Relaxed structures: R-3m NaRhO2(0001) on Cmcm CaSO4(001)

8 cells of NaRhO2(0001) on 3 of CaSO4(001), with [11-20] along [010]; the film is strained by −0.7% and −3.3% in the plane and +2.4% along its normal. The learned potential PET-MAD placed the film on the substrate, for up to three pairs of terminations. DFT then relaxed up to 6 Å on each side of the interface, with the rest of the substrate held and the rest of the film rigid, and the same atoms of each slab alone.

The interface (18 Ca, 32 Na, 136 O, 32 Rh and 18 S atoms), relaxed in r2SCAN+rVV10:
236
Lattice="-4.1084 4.6169 0 -5.7284 -9.2339 0 0 0 56" pbc="T T F"
O -5.979 -3.744 7.022
O -5.439 0.873 7.022
O -0.79 0.873 7.022
O -6.846 -6.206 8.134
O -8.076 -3.164 8.14
O -3.428 -3.164 8.14
O -6.306 -1.589 8.134
O -1.658 -1.589 8.134
O -2.888 1.453 8.14
Ca -4.59 -5.302 8.243
S -6.593 -3.049 8.153
S -1.944 -3.049 8.153
Ca -4.05 -0.685 8.243
S -1.405 1.568 8.153
Ca -3.51 3.932 8.243
O -6.045 -3.658 9.398
O -5.505 0.959 9.398
O -0.857 0.959 9.398
O -4.339 -5.573 10.511
O -3.799 -0.956 10.511
O -3.259 3.661 10.511
O -6.93 -6.093 11.704
Ca -5.799 -3.93 11.687
O -8.171 -3.06 11.702
O -3.522 -3.06 11.702
S -7.861 -1.615 11.699
S -3.213 -1.615 11.699
O -6.39 -1.476 11.704
O -1.742 -1.476 11.704
Ca -5.259 0.687 11.687
Ca -0.611 0.687 11.687
O -2.982 1.557 11.702
S -2.673 3.002 11.699
O -4.347 -5.563 12.876
O -3.807 -0.946 12.876
O -3.267 3.671 12.876
O -6.03 -3.671 14.002
O -5.49 0.946 14.002
O -0.842 0.946 14.002
O -6.851 -6.185 15.182
Ca -4.575 -5.307 15.182
O -8.086 -3.148 15.182
O -3.438 -3.148 15.182
S -6.618 -3.011 15.182
S -1.969 -3.011 15.182
O -6.311 -1.568 15.182
O -1.662 -1.568 15.182
Ca -4.035 -0.69 15.182
O -2.898 1.469 15.182
S -1.429 1.606 15.182
Ca -3.495 3.927 15.182
O -6.03 -3.671 16.361
O -5.49 0.946 16.361
O -0.842 0.946 16.361
O -4.347 -5.563 17.488
O -3.807 -0.946 17.488
O -3.267 3.671 17.488
O -6.939 -6.086 18.667
Ca -5.802 -3.927 18.667
O -8.175 -3.049 18.667
O -3.526 -3.049 18.667
S -7.868 -1.606 18.667
S -3.219 -1.606 18.667
O -6.399 -1.469 18.667
O -1.751 -1.469 18.667
Ca -5.262 0.69 18.667
Ca -0.614 0.69 18.667
O -2.986 1.568 18.667
S -2.679 3.011 18.667
O -4.347 -5.563 19.847
O -3.807 -0.946 19.847
O -3.267 3.671 19.847
O -6.03 -3.671 20.973
O -5.49 0.946 20.973
O -0.842 0.946 20.973
S -7.17 -7.611 22.14
O -6.858 -6.167 22.136
Ca -9.234 -5.291 22.124
O -2.912 1.482 22.138
Ca -4.569 -5.305 22.181
O -8.091 -3.137 22.158
O -3.447 -3.148 22.152
S -6.618 -3.004 22.154
S -1.976 -3.007 22.153
O -6.306 -1.558 22.154
O -1.671 -1.559 22.155
Ca -4.036 -0.692 22.178
O -6.579 -8.273 23.322
O -6.03 -3.664 23.343
O -5.498 0.949 23.342
O -8.995 -5.527 24.397
O -4.25 -5.499 24.498
O -3.885 -1.034 24.491
O -2.985 1.573 25.543
Ca -6.329 -8.553 25.561
S -8.416 -6.208 25.581
O -6.936 -6.083 25.581
Ca -5.841 -3.92 25.649
O -8.203 -2.987 25.718
O -1.803 -1.42 25.697
Ca -5.26 0.748 25.65
S -7.906 -1.528 25.762
S -3.287 -1.54 25.756
O -3.564 -3.003 25.914
O -6.418 -1.424 25.894
O -3.274 3.66 26.767
O -4.467 -5.464 26.869
O -3.874 -0.779 26.858
Na -7.63 -6.952 28.748
Na -3.739 -3.595 28.712
Na -5.73 -1.249 28.711
Na -9.627 -4.708 28.801
O -4.1 -1.841 30.035
O -6.144 0.492 29.998
O -5.947 -7.584 30.062
O -7.978 -5.273 30.076
O -5.037 -4.7 30.07
O -7.063 -2.406 30.052
O -1.126 -1.24 30.075
O -3.172 1.074 30.07
Rh -6.321 -5.858 31.108
Rh -3.357 -5.296 31.086
Rh -8.371 -3.549 31.101
Rh -5.414 -2.991 31.111
Rh -2.431 -2.408 31.077
Rh -4.482 -0.099 31.071
Rh -1.526 0.473 31.117
Rh -3.575 2.784 31.116
O -4.887 1.608 32.146
O -7.635 -7.032 32.181
O -4.656 -6.451 32.16
O -9.686 -4.719 32.178
O -6.728 -4.149 32.176
O -3.735 -3.577 32.16
O -5.797 -1.25 32.154
O -2.841 -0.703 32.156
Na -5.969 -7.616 33.688
Na -8.028 -5.311 33.693
Na -5.048 -4.73 33.687
Na -7.102 -2.418 33.687
Na -4.138 -1.852 33.68
Na -1.163 -1.273 33.683
Na -6.188 0.459 33.68
Na -3.217 1.034 33.686
O -6.358 -5.895 35.206
O -3.385 -5.317 35.206
O -8.412 -3.586 35.206
O -5.44 -3.009 35.206
O -2.467 -2.432 35.206
O -4.521 -0.123 35.206
O -1.548 0.454 35.206
O -3.602 2.762 35.206
Rh -4.694 -6.48 36.273
Rh -6.748 -4.171 36.273
Rh -3.775 -3.594 36.273
Rh -5.83 -1.286 36.273
Rh -2.857 -0.709 36.273
Rh -4.911 1.6 36.273
Rh -1.938 2.177 36.273
Rh -3.993 4.485 36.273
O -6.002 -7.643 37.343
O -8.056 -5.335 37.343
O -5.083 -4.757 37.343
O -7.137 -2.449 37.343
O -4.164 -1.872 37.343
O -1.192 -1.295 37.343
O -6.219 0.437 37.343
O -3.246 1.014 37.343
Na -6.369 -5.903 38.861
Na -3.396 -5.326 38.861
Na -8.423 -3.595 38.861
Na -5.45 -3.017 38.861
Na -2.478 -2.44 38.861
Na -4.532 -0.132 38.861
Na -1.559 0.445 38.861
Na -3.613 2.754 38.861
O -7.655 -7.049 40.38
O -4.683 -6.472 40.38
O -9.709 -4.74 40.38
O -6.737 -4.163 40.38
O -3.764 -3.586 40.38
O -5.818 -1.278 40.38
O -2.845 -0.701 40.38
O -4.899 1.608 40.38
Rh -5.991 -7.634 41.447
Rh -8.045 -5.326 41.447
Rh -5.072 -4.748 41.447
Rh -7.127 -2.44 41.447
Rh -4.154 -1.863 41.447
Rh -1.181 -1.286 41.447
Rh -6.208 0.446 41.447
Rh -3.235 1.023 41.447
O -6.38 -5.912 42.516
O -3.407 -5.335 42.516
O -8.434 -3.603 42.516
O -5.462 -3.026 42.516
O -2.489 -2.449 42.516
O -4.543 -0.14 42.516
O -1.57 0.437 42.516
O -3.624 2.745 42.516
Na -4.708 -6.494 44.027
Na -6.762 -4.186 44.027
Na -3.788 -3.61 44.021
Na -5.842 -1.302 44.021
Na -2.871 -0.723 44.027
Na -4.925 1.586 44.027
Na -1.95 2.161 44.021
Na -4.005 4.469 44.021
O -6.025 -7.663 45.511
O -8.079 -5.355 45.511
O -5.085 -4.759 45.524
O -7.14 -2.45 45.524
O -4.188 -1.892 45.511
O -1.194 -1.296 45.524
O -6.242 0.416 45.511
O -3.248 1.012 45.524
Rh -6.402 -5.928 46.577
Rh -3.438 -5.36 46.614
Rh -8.456 -3.619 46.577
Rh -5.492 -3.051 46.614
Rh -2.51 -2.465 46.577
Rh -4.565 -0.157 46.577
Rh -1.601 0.411 46.614
Rh -3.655 2.72 46.614
O -4.749 -6.525 47.632
O -6.803 -4.217 47.632
O -2.912 -0.754 47.632
O -4.966 1.554 47.632
O -3.816 -3.629 47.672
O -5.87 -1.321 47.672
O -1.979 2.142 47.672
O -4.033 4.451 47.672
Na -6.026 -7.669 48.999
Na -8.08 -5.36 48.999
Na -4.189 -1.897 48.999
Na -6.243 0.411 48.999

The strained slab of R-3m NaRhO2(0001) alone (32 Na, 64 O and 32 Rh atoms), relaxed in r2SCAN+rVV10:
128
Lattice="-4.1084 4.6169 0 -5.7284 -9.2339 0 0 0 33.6" pbc="T T F"
Na -7.62 -6.993 6.668
Na -9.674 -4.685 6.668
Na -3.728 -3.53 6.668
Na -5.783 -1.222 6.668
O -5.953 -7.577 7.978
O -8.007 -5.269 7.978
O -5.029 -4.687 8.009
O -7.083 -2.379 8.009
O -4.116 -1.806 7.979
O -1.138 -1.225 8.009
O -6.17 0.502 7.979
O -3.192 1.084 8.009
Rh -6.335 -5.849 9.026
Rh -3.373 -5.282 9.048
Rh -8.389 -3.541 9.026
Rh -5.428 -2.974 9.048
Rh -2.444 -2.387 9.026
Rh -4.498 -0.078 9.026
Rh -1.536 0.489 9.048
Rh -3.591 2.797 9.048
O -7.645 -7.015 10.107
O -4.686 -6.45 10.097
O -9.699 -4.706 10.107
O -6.74 -4.141 10.097
O -3.754 -3.552 10.107
O -5.808 -1.244 10.107
O -2.849 -0.679 10.097
O -4.903 1.63 10.097
Na -5.985 -7.606 11.623
Na -8.04 -5.298 11.623
Na -5.065 -4.719 11.622
Na -7.119 -2.411 11.622
Na -4.148 -1.835 11.623
Na -1.173 -1.256 11.622
Na -6.203 0.473 11.623
Na -3.228 1.052 11.622
O -6.372 -5.882 13.144
O -3.399 -5.305 13.144
O -8.426 -3.574 13.144
O -5.453 -2.996 13.144
O -2.481 -2.419 13.144
O -4.535 -0.111 13.144
O -1.562 0.466 13.144
O -3.616 2.775 13.144
Rh -4.708 -6.467 14.211
Rh -6.762 -4.159 14.211
Rh -3.789 -3.582 14.211
Rh -5.843 -1.273 14.211
Rh -2.871 -0.696 14.211
Rh -4.925 1.612 14.211
Rh -1.952 2.189 14.211
Rh -4.006 4.498 14.211
O -6.015 -7.63 15.28
O -8.07 -5.322 15.28
O -5.097 -4.745 15.28
O -7.151 -2.436 15.28
O -4.178 -1.859 15.28
O -1.206 -1.282 15.28
O -6.232 0.449 15.28
O -3.26 1.026 15.28
Na -6.383 -5.89 16.798
Na -3.41 -5.313 16.798
Na -8.437 -3.582 16.798
Na -5.464 -3.005 16.798
Na -2.491 -2.428 16.798
Na -4.546 -0.119 16.798
Na -1.573 0.458 16.798
Na -3.627 2.766 16.798
O -7.669 -7.036 18.317
O -4.696 -6.459 18.317
O -9.723 -4.728 18.317
O -6.751 -4.151 18.317
O -3.778 -3.574 18.317
O -5.832 -1.265 18.317
O -2.859 -0.688 18.317
O -4.913 1.621 18.317
Rh -6.005 -7.622 19.384
Rh -8.059 -5.313 19.384
Rh -5.086 -4.736 19.384
Rh -7.141 -2.427 19.384
Rh -4.168 -1.85 19.384
Rh -1.195 -1.273 19.384
Rh -6.222 0.458 19.384
Rh -3.249 1.035 19.384
O -6.394 -5.899 20.453
O -3.421 -5.322 20.453
O -8.448 -3.59 20.453
O -5.475 -3.013 20.453
O -2.503 -2.436 20.453
O -4.557 -0.128 20.453
O -1.584 0.449 20.453
O -3.638 2.758 20.453
Na -4.722 -6.481 21.965
Na -6.776 -4.173 21.965
Na -3.801 -3.598 21.958
Na -5.856 -1.289 21.958
Na -2.885 -0.71 21.965
Na -4.939 1.598 21.965
Na -1.964 2.174 21.958
Na -4.019 4.482 21.958
O -6.039 -7.651 23.448
O -8.093 -5.342 23.448
O -4.202 -1.88 23.448
O -6.256 0.429 23.448
O -5.099 -4.746 23.462
O -7.153 -2.438 23.462
O -1.208 -1.283 23.462
O -3.262 1.025 23.462
Rh -6.416 -5.915 24.515
Rh -8.47 -3.607 24.515
Rh -2.524 -2.453 24.515
Rh -4.579 -0.144 24.515
Rh -3.452 -5.347 24.551
Rh -5.506 -3.039 24.551
Rh -1.615 0.424 24.551
Rh -3.669 2.732 24.551
O -4.763 -6.513 25.569
O -6.817 -4.204 25.569
O -3.83 -3.616 25.61
O -5.884 -1.308 25.61
O -2.926 -0.742 25.569
O -4.98 1.567 25.569
O -1.993 2.155 25.61
O -4.047 4.463 25.61
Na -6.039 -7.656 26.937
Na -8.094 -5.348 26.937
Na -4.202 -1.885 26.937
Na -6.257 0.424 26.937
